Relaxed structures from a DFT study of the bcc Mo(110) / fluorite PtAl2(110) junction

They can include metastable forms and reference structures, such as a clean host or a free molecule. Learned potentials proposed many of the starting structures, and made any amorphous part.

The stack (Al42Mo70Pt21), relaxed in r2SCAN under constraints:
133
Lattice="10.2796 0 0 -3.867 9.5785 0 0 0 33" pbc="T T F"
Mo 6.47 0.342 6.5
Mo 9.131 1.026 6.5
Mo 1.512 1.71 6.5
Mo 4.173 2.395 6.5
Mo 6.834 3.079 6.5
Mo -0.785 3.763 6.5
Mo 1.876 4.447 6.5
Mo 4.537 5.131 6.5
Mo 7.198 5.816 6.5
Mo -0.421 6.5 6.5
Mo 2.24 7.184 6.5
Mo 4.9 7.868 6.5
Mo -2.718 8.552 6.5
Mo -0.058 9.236 6.5
Mo 0 0 8.721
Mo 2.661 0.684 8.721
Mo 5.322 1.368 8.721
Mo 7.982 2.053 8.721
Mo 0.364 2.737 8.721
Mo 3.024 3.421 8.721
Mo 5.685 4.105 8.721
Mo -1.934 4.789 8.721
Mo 0.727 5.473 8.721
Mo 3.388 6.158 8.721
Mo 6.049 6.842 8.721
Mo -1.57 7.526 8.721
Mo 1.091 8.21 8.721
Mo 3.752 8.894 8.721
Mo 6.47 0.344 10.943
Mo 9.128 1.028 10.935
Mo 1.516 1.71 10.946
Mo 6.829 3.085 10.942
Mo -0.784 3.765 10.937
Mo 1.881 4.448 10.933
Mo 4.533 5.131 10.948
Mo -0.424 6.499 10.949
Mo 2.24 7.182 10.939
Mo 4.899 7.863 10.942
Mo -2.72 8.553 10.939
Mo -0.057 9.238 10.945
Mo 4.176 2.398 10.955
Mo 7.193 5.816 10.952
Mo 7.975 2.07 13.148
Mo 0.382 2.739 13.131
Mo 3.742 8.883 13.139
Mo -3.866 9.573 13.143
Mo 2.659 0.69 13.166
Mo 5.334 1.366 13.167
Mo 3.028 3.413 13.163
Mo 5.694 4.102 13.211
Mo 8.34 4.792 13.156
Mo 0.726 5.492 13.152
Mo 3.395 6.14 13.164
Mo 6.037 6.846 13.171
Mo -1.567 7.535 13.179
Mo 1.095 8.212 13.163
Mo 6.526 0.356 15.287
Mo 9.113 1.08 15.272
Mo -0.796 3.799 15.268
Mo 1.898 4.428 15.297
Mo -0.432 6.512 15.35
Mo 4.831 7.883 15.331
Mo -0.012 9.204 15.345
Mo 1.488 1.693 15.407
Mo 4.135 2.311 15.412
Mo 4.615 5.071 15.404
Mo 7.232 5.893 15.403
Mo 2.233 7.136 15.412
Mo -2.75 8.597 15.357
Mo 6.803 3.114 15.461
Al -0.005 0.279 17.5
Al 7.942 1.883 17.528
Al 2.991 0.733 17.622
Al 0.117 2.88 17.639
Al 0.94 5.468 17.573
Al 3.547 5.813 17.59
Al -1.92 7.419 17.641
Pt 2.513 3.288 17.73
Pt -1.464 4.857 17.667
Pt 0.6 7.935 17.699
Al 3.339 8.46 17.666
Pt 5.671 0.852 17.788
Pt 5.76 7.508 17.817
Al 4.944 3.148 17.87
Al 6.43 5.174 17.896
Pt 9.342 1.652 19.703
Pt 2.226 6.571 19.703
Al 1.641 1.772 19.815
Al -0.42 6.438 19.798
Pt -1.317 8.89 19.753
Al 1.261 8.987 19.912
Al 6.7 1.732 19.969
Al 8.308 4.026 19.953
Al 3.174 4.186 19.983
Al 4.806 6.528 19.974
Al 6.426 8.824 19.963
Pt 5.741 4.113 20.067
Al 3.3 0.525 21.922
Al 8.496 0.523 21.912
Al -0.183 2.882 21.896
Al 1.413 5.341 21.889
Al -2.073 7.69 21.923
Al 3.013 7.705 21.918
Pt 5.908 0.497 22.001
Pt 2.365 2.921 21.979
Pt -1.133 5.293 21.963
Pt 5.592 7.726 22.02
Al 4.921 2.86 22.06
Al 6.583 5.364 22.055
Al 1.576 1.701 24.056
Al 6.723 1.73 24.056
Pt 9.29 1.715 24.056
Al 3.187 4.124 24.056
Pt 5.753 4.11 24.056
Al 8.319 4.096 24.056
Al -0.35 6.519 24.056
Pt 2.216 6.505 24.056
Al 4.783 6.49 24.056
Pt -1.32 8.899 24.056
Al 1.246 8.885 24.056
Al 6.393 8.914 24.056
Al 3.352 0.532 26.151
Pt 5.918 0.518 26.151
Al 8.484 0.504 26.151
Al -0.185 2.927 26.151
Pt 2.382 2.913 26.151
Al 4.948 2.898 26.151
Pt -1.155 5.307 26.151
Al 1.411 5.293 26.151
Al 6.558 5.322 26.151
Al -2.126 7.688 26.151
Al 3.022 7.716 26.151
Pt 5.588 7.702 26.151

The stack (Al42Mo70Pt21), relaxed in r2SCAN under constraints:
133
Lattice="10.2796 0 0 -3.867 9.5785 0 0 0 33" pbc="T T F"
Mo 6.47 0.342 6.5
Mo 9.131 1.026 6.5
Mo 1.512 1.71 6.5
Mo 4.173 2.395 6.5
Mo 6.834 3.079 6.5
Mo -0.785 3.763 6.5
Mo 1.876 4.447 6.5
Mo 4.537 5.131 6.5
Mo 7.198 5.816 6.5
Mo -0.421 6.5 6.5
Mo 2.24 7.184 6.5
Mo 4.9 7.868 6.5
Mo -2.718 8.552 6.5
Mo -0.058 9.236 6.5
Mo 0 0 8.721
Mo 2.661 0.684 8.721
Mo 5.322 1.368 8.721
Mo 7.982 2.053 8.721
Mo 0.364 2.737 8.721
Mo 3.024 3.421 8.721
Mo 5.685 4.105 8.721
Mo -1.934 4.789 8.721
Mo 0.727 5.473 8.721
Mo 3.388 6.158 8.721
Mo 6.049 6.842 8.721
Mo -1.57 7.526 8.721
Mo 1.091 8.21 8.721
Mo 3.752 8.894 8.721
Mo 6.461 0.344 10.943
Mo 9.132 1.025 10.936
Mo 6.836 3.077 10.942
Mo -0.784 3.765 10.935
Mo 1.879 4.446 10.949
Mo 4.533 5.127 10.941
Mo 7.192 5.809 10.942
Mo -0.423 6.497 10.948
Mo 2.24 7.187 10.943
Mo 4.897 7.868 10.938
Mo -2.711 8.555 10.941
Mo -0.058 9.237 10.943
Mo 1.514 1.713 10.95
Mo 4.173 2.395 10.952
Mo 7.976 2.061 13.135
Mo 6.042 6.855 13.14
Mo -1.565 7.505 13.147
Mo 3.76 8.916 13.148
Mo 2.671 0.689 13.196
Mo 5.315 1.371 13.177
Mo 0.372 2.712 13.159
Mo 3.029 3.412 13.185
Mo 5.673 4.109 13.177
Mo -1.928 4.792 13.153
Mo 0.722 5.469 13.16
Mo 3.388 6.164 13.166
Mo 1.088 8.208 13.172
Mo 6.414 9.571 13.151
Mo 6.51 0.388 15.329
Mo 6.81 3.152 15.326
Mo -0.774 3.739 15.296
Mo 1.907 4.419 15.326
Mo 4.538 5.17 15.335
Mo 2.256 7.196 15.333
Mo 4.909 7.888 15.303
Mo -2.702 8.564 15.316
Mo -0.044 9.177 15.346
Mo 9.094 1.032 15.385
Mo 1.491 1.662 15.371
Mo 7.168 5.844 15.371
Mo -0.457 6.457 15.43
Mo 4.162 2.377 15.537
Al 3.071 5.797 17.541
Al 2.666 0.415 17.617
Al 7.396 2.017 17.56
Al -0.255 2.387 17.647
Al 5.942 4.503 17.634
Al 0.549 4.975 17.642
Al -2.272 7.159 17.647
Al 0.726 7.548 17.573
Al 3.857 8.929 17.608
Pt -3.76 9.424 17.647
Pt -1.86 4.606 17.663
Pt 5.329 0.276 17.798
Pt 2.153 3.03 17.754
Pt 5.305 6.874 17.804
Al 4.437 2.457 18.253
Pt 8.805 1.282 19.696
Pt 1.664 6.177 19.717
Al 1.164 1.411 19.815
Al -0.927 6.089 19.814
Pt -1.812 8.56 19.754
Al 7.862 3.683 19.924
Al 5.883 8.432 19.896
Al 6.261 1.305 20.007
Al 4.298 6.122 20.001
Al 0.729 8.601 19.993
Al 2.711 3.846 20.053
Pt 5.311 3.767 20.085
Al 8.013 0.143 21.927
Al 2.813 0.166 21.94
Al -0.691 2.514 21.891
Al 0.9 4.969 21.924
Al -2.566 7.341 21.923
Al 2.516 7.328 21.929
Pt 5.427 0.13 22.036
Pt 1.857 2.553 21.999
Pt -1.641 4.93 21.974
Pt 5.108 7.363 22.012
Al 4.436 2.492 22.054
Al 6.098 5.013 22.095
Al 1.079 1.332 24.069
Pt 8.793 1.346 24.069
Al 6.226 1.361 24.069
Pt 5.256 3.741 24.069
Al 7.822 3.727 24.069
Al 2.69 3.755 24.069
Pt 1.719 6.136 24.069
Al 4.286 6.121 24.069
Al -0.847 6.15 24.069
Pt -1.817 8.53 24.069
Al 0.749 8.516 24.069
Al 5.896 8.545 24.069
Pt 5.421 0.149 26.164
Al 7.987 0.135 26.164
Al 2.855 0.163 26.164
Pt 1.885 2.544 26.164
Al 4.451 2.529 26.164
Al -0.682 2.558 26.164
Pt -1.652 4.938 26.164
Al 0.914 4.924 26.164
Al 6.061 4.953 26.164
Al -2.623 7.319 26.164
Al 2.525 7.347 26.164
Pt 5.091 7.333 26.164

The stack (Al42Mo70Pt21), relaxed in r2SCAN under constraints:
133
Lattice="10.2796 0 0 -3.867 9.5785 0 0 0 33" pbc="T T F"
Mo 6.47 0.342 6.5
Mo 9.131 1.026 6.5
Mo 1.512 1.71 6.5
Mo 4.173 2.395 6.5
Mo 6.834 3.079 6.5
Mo -0.785 3.763 6.5
Mo 1.876 4.447 6.5
Mo 4.537 5.131 6.5
Mo 7.198 5.816 6.5
Mo -0.421 6.5 6.5
Mo 2.24 7.184 6.5
Mo 4.9 7.868 6.5
Mo -2.718 8.552 6.5
Mo -0.058 9.236 6.5
Mo 0 0 8.721
Mo 2.661 0.684 8.721
Mo 5.322 1.368 8.721
Mo 7.982 2.053 8.721
Mo 0.364 2.737 8.721
Mo 3.024 3.421 8.721
Mo 5.685 4.105 8.721
Mo -1.934 4.789 8.721
Mo 0.727 5.473 8.721
Mo 3.388 6.158 8.721
Mo 6.049 6.842 8.721
Mo -1.57 7.526 8.721
Mo 1.091 8.21 8.721
Mo 3.752 8.894 8.721
Mo 6.468 0.344 10.941
Mo 9.129 1.027 10.939
Mo 1.516 1.712 10.946
Mo 4.175 2.391 10.949
Mo 6.833 3.084 10.945
Mo -0.784 3.766 10.936
Mo 1.882 4.451 10.938
Mo 4.538 5.128 10.944
Mo 7.198 5.818 10.945
Mo -0.424 6.5 10.947
Mo 2.241 7.181 10.94
Mo 4.895 7.862 10.944
Mo -2.715 8.554 10.941
Mo -0.055 9.238 10.945
Mo 0.379 2.739 13.132
Mo 3.748 8.883 13.142
Mo 6.411 9.572 13.14
Mo 2.658 0.682 13.172
Mo 5.337 1.365 13.176
Mo 7.973 2.061 13.154
Mo 3.029 3.416 13.166
Mo 5.707 4.096 13.183
Mo -1.929 4.802 13.163
Mo 0.733 5.483 13.155
Mo 3.396 6.139 13.177
Mo 6.041 6.854 13.159
Mo -1.569 7.532 13.171
Mo 1.097 8.205 13.157
Mo 6.507 0.285 15.324
Mo 9.094 1.099 15.281
Mo -0.806 3.827 15.273
Mo 1.918 4.392 15.3
Mo 4.622 5.102 15.345
Mo 4.877 7.883 15.325
Mo -0.028 9.207 15.338
Mo 1.465 1.686 15.381
Mo 4.143 2.323 15.394
Mo 7.237 5.888 15.389
Mo -0.378 6.532 15.421
Mo 2.26 7.117 15.399
Mo -2.749 8.606 15.366
Mo 6.782 3.115 15.477
Al 10.146 0.23 17.489
Al 7.759 1.671 17.521
Al 2.819 0.639 17.6
Al 0.609 7.921 17.62
Al -0.102 2.865 17.659
Pt 2.345 3.088 17.727
Pt -1.433 5.001 17.703
Al 1.067 5.352 17.663
Pt 3.632 5.578 17.705
Al -2.067 7.447 17.683
Pt 5.465 0.636 17.793
Al 6.389 5.065 17.775
Al 3.298 8.226 17.754
Al 4.824 3.014 17.865
Pt 5.704 7.473 17.86
Pt 9.135 1.655 19.696
Pt 1.956 6.695 19.739
Al 1.459 1.742 19.825
Al -0.595 6.402 19.817
Pt -1.463 8.865 19.765
Al 6.479 1.764 19.936
Al 8.118 4.05 19.907
Al 2.912 4.225 19.924
Pt 5.509 4.185 19.959
Al 4.552 6.58 19.968
Al 6.259 8.859 19.984
Al 1.06 9.03 20.011
Al 3.104 0.57 21.938
Al 8.292 0.563 21.916
Al -0.392 2.911 21.883
Al 1.211 5.382 21.898
Al -2.26 7.702 21.943
Al 2.812 7.77 21.946
Pt 5.716 0.59 22.022
Al 4.715 2.941 22.006
Pt 2.156 2.964 21.964
Pt -1.354 5.304 21.966
Al 6.368 5.384 22.01
Pt 5.399 7.757 22.017
Al 1.375 1.742 24.054
Al 6.522 1.77 24.054
Pt 9.089 1.756 24.054
Al 8.118 4.136 24.054
Al 2.986 4.165 24.054
Pt 5.552 4.151 24.054
Pt 2.015 6.545 24.054
Al 4.581 6.531 24.054
Al -0.551 6.56 24.054
Pt -1.521 8.94 24.054
Al 1.045 8.926 24.054
Al 6.192 8.954 24.054
Al 8.283 0.544 26.149
Al 3.151 0.573 26.149
Pt 5.717 0.559 26.149
Al 4.747 2.939 26.149
Al -0.386 2.968 26.149
Pt 2.18 2.953 26.149
Pt -1.356 5.348 26.149
Al 1.21 5.334 26.149
Al 6.357 5.362 26.149
Al -2.327 7.728 26.149
Pt 5.387 7.743 26.149
Al 2.82 7.757 26.149

The stack (Al42Mo70Pt21), relaxed in r2SCAN under constraints:
133
Lattice="10.2796 0 0 -3.867 9.5785 0 0 0 33" pbc="T T F"
Mo 6.47 0.342 6.5
Mo 9.131 1.026 6.5
Mo 1.512 1.71 6.5
Mo 4.173 2.395 6.5
Mo 6.834 3.079 6.5
Mo -0.785 3.763 6.5
Mo 1.876 4.447 6.5
Mo 4.537 5.131 6.5
Mo 7.198 5.816 6.5
Mo -0.421 6.5 6.5
Mo 2.24 7.184 6.5
Mo 4.9 7.868 6.5
Mo -2.718 8.552 6.5
Mo -0.058 9.236 6.5
Mo 0 0 8.721
Mo 2.661 0.684 8.721
Mo 5.322 1.368 8.721
Mo 7.982 2.053 8.721
Mo 0.364 2.737 8.721
Mo 3.024 3.421 8.721
Mo 5.685 4.105 8.721
Mo -1.934 4.789 8.721
Mo 0.727 5.473 8.721
Mo 3.388 6.158 8.721
Mo 6.049 6.842 8.721
Mo -1.57 7.526 8.721
Mo 1.091 8.21 8.721
Mo 3.752 8.894 8.721
Mo 6.466 0.341 10.949
Mo 9.131 1.021 10.939
Mo 1.516 1.71 10.939
Mo 4.172 2.395 10.943
Mo 6.832 3.079 10.936
Mo -0.781 3.768 10.94
Mo 1.877 4.453 10.943
Mo 4.536 5.131 10.948
Mo 7.198 5.813 10.945
Mo 2.232 7.184 10.937
Mo 4.896 7.86 10.936
Mo -2.715 8.548 10.94
Mo -0.422 6.503 10.952
Mo -0.059 9.24 10.953
Mo 7.983 2.061 13.133
Mo 0.372 2.744 13.137
Mo 3.732 8.881 13.138
Mo -3.859 9.567 13.135
Mo 2.656 0.686 13.17
Mo 5.333 1.369 13.161
Mo 3.014 3.429 13.158
Mo 5.682 4.103 13.178
Mo -1.925 4.771 13.163
Mo 0.709 5.5 13.168
Mo 3.378 6.145 13.176
Mo 6.053 6.833 13.157
Mo -1.585 7.537 13.187
Mo 1.087 8.213 13.181
Mo 9.159 0.931 15.263
Mo 1.408 1.752 15.33
Mo 4.133 2.443 15.33
Mo -0.739 3.74 15.318
Mo -0.501 6.494 15.348
Mo 2.175 7.239 15.341
Mo 4.928 7.811 15.279
Mo 6.527 0.359 15.358
Mo 6.879 3.02 15.38
Mo 1.924 4.505 15.418
Mo 4.533 5.128 15.387
Mo 7.165 5.744 15.394
Mo -0.037 9.367 15.416
Mo -2.651 8.506 15.465
Al 0.243 0.324 17.499
Al 2.659 1.428 17.548
Al 5.383 1.56 17.53
Al 8.237 1.859 17.485
Al 6.176 4.212 17.692
Al 2.993 6.186 17.669
Pt 5.475 6.638 17.726
Al 4.163 8.773 17.662
Al 0.93 3.576 17.769
Pt 3.611 3.699 17.793
Pt -1.565 4.212 17.835
Pt 0.463 6.172 17.761
Al -2.369 6.555 17.827
Al -0.783 8.524 17.797
Pt 1.729 8.657 17.756
Pt 9.139 0.452 19.668
Al 6.528 0.362 19.843
Pt 5.565 2.788 19.811
Al 4.646 5.263 19.83
Al 1.502 0.331 19.921
Pt 2.054 5.049 19.872
Al 6.229 7.616 19.922
Al 8.104 2.836 19.964
Al -0.508 5.103 19.986
Pt -1.439 7.495 19.976
Al 1.164 7.49 19.956
Al 3.04 2.761 20.088
Al -0.351 1.539 21.917
Al 2.864 6.322 21.942
Al 4.481 8.779 21.882
Pt 2.231 1.509 22.019
Al 4.837 1.534 21.96
Pt -1.329 3.914 22.035
Al 1.242 3.912 22.003
Al 6.342 3.975 21.951
Al -2.294 6.297 22.023
Pt 5.425 6.375 21.983
Al -0.636 8.734 22.021
Pt 1.931 8.738 21.988
Al 1.419 0.336 24.07
Al 6.566 0.364 24.07
Pt 9.133 0.35 24.07
Pt 5.596 2.745 24.07
Al 8.162 2.73 24.07
Al 3.03 2.759 24.07
Pt 2.059 5.139 24.07
Al 4.625 5.125 24.07
Al -0.507 5.154 24.07
Pt -1.477 7.534 24.07
Al 1.089 7.52 24.07
Al 6.236 7.548 24.07
Pt 2.224 1.547 26.166
Al 4.791 1.533 26.166
Al -0.342 1.562 26.166
Pt -1.312 3.942 26.166
Al 1.254 3.928 26.166
Al 6.401 3.956 26.166
Al -2.283 6.322 26.166
Pt 5.431 6.337 26.166
Al 2.864 6.351 26.166
Al -0.672 8.746 26.166
Pt 1.894 8.731 26.166
Al 4.46 8.717 26.166

The stack (Al40Mo70Pt20), relaxed in r2SCAN under constraints:
130
Lattice="10.2796 0 0 -3.867 9.5785 0 0 0 33" pbc="T T F"
Mo 6.47 0.342 6.5
Mo 9.131 1.026 6.5
Mo 1.512 1.71 6.5
Mo 4.173 2.395 6.5
Mo 6.834 3.079 6.5
Mo -0.785 3.763 6.5
Mo 1.876 4.447 6.5
Mo 4.537 5.131 6.5
Mo 7.198 5.816 6.5
Mo -0.421 6.5 6.5
Mo 2.24 7.184 6.5
Mo 4.9 7.868 6.5
Mo -2.718 8.552 6.5
Mo -0.058 9.236 6.5
Mo 0 0 8.721
Mo 2.661 0.684 8.721
Mo 5.322 1.368 8.721
Mo 7.982 2.053 8.721
Mo 0.364 2.737 8.721
Mo 3.024 3.421 8.721
Mo 5.685 4.105 8.721
Mo -1.934 4.789 8.721
Mo 0.727 5.473 8.721
Mo 3.388 6.158 8.721
Mo 6.049 6.842 8.721
Mo -1.57 7.526 8.721
Mo 1.091 8.21 8.721
Mo 3.752 8.894 8.721
Mo 6.473 0.351 10.938
Mo 9.13 1.029 10.931
Mo 1.521 1.712 10.94
Mo -0.79 3.765 10.929
Mo 1.881 4.446 10.929
Mo -0.429 6.498 10.94
Mo 2.241 7.182 10.931
Mo 4.898 7.86 10.938
Mo -2.718 8.553 10.946
Mo -0.058 9.236 10.945
Mo 4.185 2.4 10.959
Mo 6.831 3.083 10.954
Mo 4.54 5.128 10.954
Mo 7.186 5.81 10.959
Mo 0.002 0.008 13.134
Mo 0.38 2.735 13.11
Mo 0.712 5.477 13.111
Mo 1.089 8.203 13.134
Mo 3.751 8.895 13.114
Mo 2.678 0.678 13.184
Mo 5.342 1.36 13.186
Mo 7.978 2.082 13.161
Mo 3.032 3.41 13.167
Mo 8.339 4.8 13.167
Mo 3.393 6.13 13.163
Mo 6.029 6.852 13.187
Mo -1.587 7.531 13.185
Mo 5.686 4.106 13.3
Mo 6.566 0.318 15.29
Mo 9.18 1.115 15.277
Mo 1.495 1.693 15.343
Mo -0.814 3.809 15.26
Mo 1.908 4.401 15.261
Mo -0.404 6.515 15.344
Mo 2.189 7.099 15.28
Mo 4.806 7.897 15.291
Mo 4.192 2.324 15.422
Mo 7.178 5.887 15.424
Mo -2.75 8.641 15.358
Mo -0.025 9.147 15.354
Mo 6.819 3.083 15.497
Mo 4.552 5.132 15.497
Al 3.011 0.65 17.632
Al -0.171 2.703 17.615
Pt 2.381 3.107 17.638
Pt -1.287 5.091 17.638
Al 1.262 5.492 17.615
Al -1.924 7.545 17.635
Al 8.317 0.471 17.707
Pt 5.645 0.593 17.696
Pt 5.725 7.582 17.694
Al 3.064 7.71 17.713
Al 4.886 2.976 17.868
Al 6.489 5.202 17.866
Al 1.53 1.765 19.74
Al -0.436 6.425 19.741
Pt -1.385 8.885 19.735
Al 1.169 8.877 19.744
Al 6.34 8.883 19.739
Al 6.645 1.673 19.789
Pt 9.226 1.654 19.766
Al 8.287 4.03 19.818
Al 3.092 4.155 19.821
Pt 2.15 6.529 19.769
Al 4.733 6.507 19.793
Pt 5.689 4.089 19.913
Al 3.253 0.517 21.853
Pt 5.83 0.473 21.897
Al 8.408 0.492 21.868
Al 4.871 2.848 21.934
Al -0.252 2.893 21.862
Pt 2.309 2.901 21.898
Pt -1.212 5.284 21.897
Al 1.348 5.291 21.864
Al 6.506 5.335 21.933
Al -2.156 7.669 21.852
Al 2.97 7.693 21.869
Pt 5.548 7.711 21.896
Al 1.512 1.683 23.973
Al 6.659 1.712 23.973
Pt 9.225 1.698 23.973
Al 3.122 4.107 23.973
Pt 5.688 4.092 23.973
Al 8.255 4.078 23.973
Al -0.414 6.501 23.973
Pt 2.152 6.487 23.973
Al 4.718 6.473 23.973
Pt -1.385 8.882 23.973
Al 1.181 8.867 23.973
Al 6.329 8.896 23.973
Al 3.287 0.515 26.068
Pt 5.854 0.5 26.068
Al 8.42 0.486 26.068
Al -0.249 2.909 26.068
Pt 2.317 2.895 26.068
Al 4.883 2.881 26.068
Pt -1.22 5.29 26.068
Al 1.347 5.275 26.068
Al 6.494 5.304 26.068
Al -2.19 7.67 26.068
Al 2.957 7.699 26.068
Pt 5.523 7.684 26.068

The stack (Al40Mo70Pt20), relaxed in r2SCAN under constraints:
130
Lattice="10.2796 0 0 -3.867 9.5785 0 0 0 33" pbc="T T F"
Mo 6.47 0.342 6.5
Mo 9.131 1.026 6.5
Mo 1.512 1.71 6.5
Mo 4.173 2.395 6.5
Mo 6.834 3.079 6.5
Mo -0.785 3.763 6.5
Mo 1.876 4.447 6.5
Mo 4.537 5.131 6.5
Mo 7.198 5.816 6.5
Mo -0.421 6.5 6.5
Mo 2.24 7.184 6.5
Mo 4.9 7.868 6.5
Mo -2.718 8.552 6.5
Mo -0.058 9.236 6.5
Mo 0 0 8.721
Mo 2.661 0.684 8.721
Mo 5.322 1.368 8.721
Mo 7.982 2.053 8.721
Mo 0.364 2.737 8.721
Mo 3.024 3.421 8.721
Mo 5.685 4.105 8.721
Mo -1.934 4.789 8.721
Mo 0.727 5.473 8.721
Mo 3.388 6.158 8.721
Mo 6.049 6.842 8.721
Mo -1.57 7.526 8.721
Mo 1.091 8.21 8.721
Mo 3.752 8.894 8.721
Mo 6.472 0.341 10.941
Mo 9.137 1.029 10.947
Mo 1.515 1.715 10.944
Mo 4.175 2.401 10.941
Mo 6.837 3.08 10.93
Mo -0.78 3.764 10.949
Mo 4.532 5.13 10.95
Mo 7.194 5.814 10.929
Mo -0.423 6.493 10.94
Mo 2.238 7.179 10.944
Mo 4.895 7.866 10.947
Mo -2.72 8.553 10.941
Mo -0.057 9.236 10.939
Mo 1.877 4.447 10.955
Mo 5.346 1.358 13.133
Mo 7.985 2.051 13.144
Mo 6.047 6.844 13.144
Mo -1.593 7.535 13.131
Mo 0.018 0.016 13.166
Mo 2.666 0.698 13.151
Mo 0.383 2.752 13.215
Mo 3.035 3.414 13.174
Mo 5.685 4.121 13.154
Mo 8.348 4.772 13.151
Mo 0.719 5.479 13.172
Mo 3.371 6.141 13.218
Mo 1.088 8.195 13.151
Mo 3.734 8.879 13.167
Mo 6.426 0.253 15.348
Mo 9.077 1.072 15.3
Mo 4.233 2.368 15.282
Mo 6.921 3.067 15.309
Mo 7.112 5.833 15.301
Mo -0.477 6.524 15.279
Mo 4.953 7.827 15.303
Mo -2.677 8.641 15.346
Mo -0.058 9.233 15.3
Mo 1.51 1.7 15.43
Mo -0.779 3.804 15.385
Mo 1.877 4.445 15.428
Mo 4.531 5.09 15.392
Mo 2.244 7.19 15.432
Al 4.672 0.879 17.643
Pt 3.467 3.296 17.643
Pt 0.26 5.575 17.641
Al -0.943 7.991 17.64
Al 10.043 0.562 17.659
Pt 7.357 1.211 17.693
Al 0.926 3.152 17.716
Al 5.964 3.446 17.704
Al 8.049 5.4 17.69
Al 2.798 5.717 17.724
Pt 6.672 7.64 17.688
Al 3.978 8.289 17.67
Al 2.829 2.018 19.73
Al 0.882 6.858 19.731
Al -2.64 9.063 19.726
Pt -0.073 9.227 19.709
Al 2.5 9.388 19.727
Pt 0.255 1.914 19.774
Al -0.638 4.42 19.777
Al 4.357 4.457 19.779
Pt 6.997 4.451 19.783
Pt 3.451 6.958 19.784
Al 8.005 2.125 19.907
Al 5.973 6.773 19.907
Al 4.573 0.857 21.835
Al 1.029 3.242 21.845
Al -0.865 8.029 21.838
Al 9.735 0.802 21.908
Pt 7.146 0.882 21.914
Pt 3.587 3.232 21.875
Al 6.145 3.255 21.878
Al 2.676 5.637 21.852
Al 7.839 5.639 21.883
Pt 0.117 5.65 21.876
Pt 6.836 8.013 21.914
Al 4.243 8.09 21.907
Al 2.812 2.037 23.967
Pt 0.246 2.051 23.967
Al 7.96 2.066 23.967
Al -0.724 4.432 23.967
Pt 6.989 4.446 23.967
Al 4.423 4.46 23.967
Pt 3.453 6.841 23.967
Al 6.019 6.826 23.967
Al 0.886 6.855 23.967
Al -2.65 9.25 23.967
Pt -0.084 9.235 23.967
Al 2.482 9.221 23.967
Al 9.721 0.84 26.062
Al 4.588 0.868 26.062
Pt 7.154 0.854 26.062
Pt 3.618 3.249 26.062
Al 6.184 3.234 26.062
Al 1.051 3.263 26.062
Pt 0.081 5.643 26.062
Al 2.647 5.629 26.062
Al 7.794 5.658 26.062
Al -0.889 8.024 26.062
Pt 6.824 8.038 26.062
Al 4.258 8.052 26.062

One of the parted halves (Mo70), relaxed in r2SCAN with the first 28 atoms held:
70
Lattice="10.2796 0 0 -3.867 9.5785 0 0 0 33" pbc="T T F"
Mo 6.47 0.342 6.5
Mo 9.131 1.026 6.5
Mo 1.512 1.71 6.5
Mo 4.173 2.395 6.5
Mo 6.834 3.079 6.5
Mo -0.785 3.763 6.5
Mo 1.876 4.447 6.5
Mo 4.537 5.131 6.5
Mo 7.198 5.816 6.5
Mo -0.421 6.5 6.5
Mo 2.24 7.184 6.5
Mo 4.9 7.868 6.5
Mo -2.718 8.552 6.5
Mo -0.058 9.236 6.5
Mo 0 0 8.721
Mo 2.661 0.684 8.721
Mo 5.322 1.368 8.721
Mo 7.982 2.053 8.721
Mo 0.364 2.737 8.721
Mo 3.024 3.421 8.721
Mo 5.685 4.105 8.721
Mo -1.934 4.789 8.721
Mo 0.727 5.473 8.721
Mo 3.388 6.158 8.721
Mo 6.049 6.842 8.721
Mo -1.57 7.526 8.721
Mo 1.091 8.21 8.721
Mo 3.752 8.894 8.721
Mo 6.47 0.342 10.942
Mo 9.131 1.027 10.942
Mo 1.512 1.711 10.942
Mo 4.173 2.395 10.942
Mo 6.834 3.079 10.942
Mo -0.785 3.763 10.942
Mo 1.876 4.447 10.942
Mo 4.537 5.132 10.942
Mo 7.198 5.816 10.942
Mo -0.421 6.5 10.942
Mo 2.239 7.184 10.942
Mo 4.9 7.868 10.942
Mo -2.719 8.552 10.942
Mo -0.057 9.237 10.942
Mo 0 0 13.179
Mo 2.66 0.684 13.179
Mo 5.322 1.369 13.179
Mo 7.982 2.053 13.179
Mo 0.364 2.737 13.18
Mo 3.025 3.421 13.179
Mo 5.686 4.105 13.179
Mo -1.933 4.79 13.179
Mo 0.727 5.474 13.179
Mo 3.388 6.158 13.179
Mo 6.049 6.842 13.179
Mo -1.569 7.527 13.179
Mo 1.091 8.211 13.179
Mo 3.752 8.895 13.179
Mo 6.471 0.344 15.282
Mo 9.129 1.024 15.282
Mo 1.511 1.711 15.282
Mo 4.173 2.395 15.281
Mo 6.836 3.081 15.281
Mo -0.782 3.765 15.282
Mo 1.877 4.448 15.282
Mo 4.536 5.131 15.282
Mo 7.196 5.815 15.281
Mo -0.422 6.499 15.282
Mo 2.241 7.185 15.281
Mo 4.902 7.869 15.282
Mo -2.716 8.555 15.282
Mo -0.057 9.237 15.282
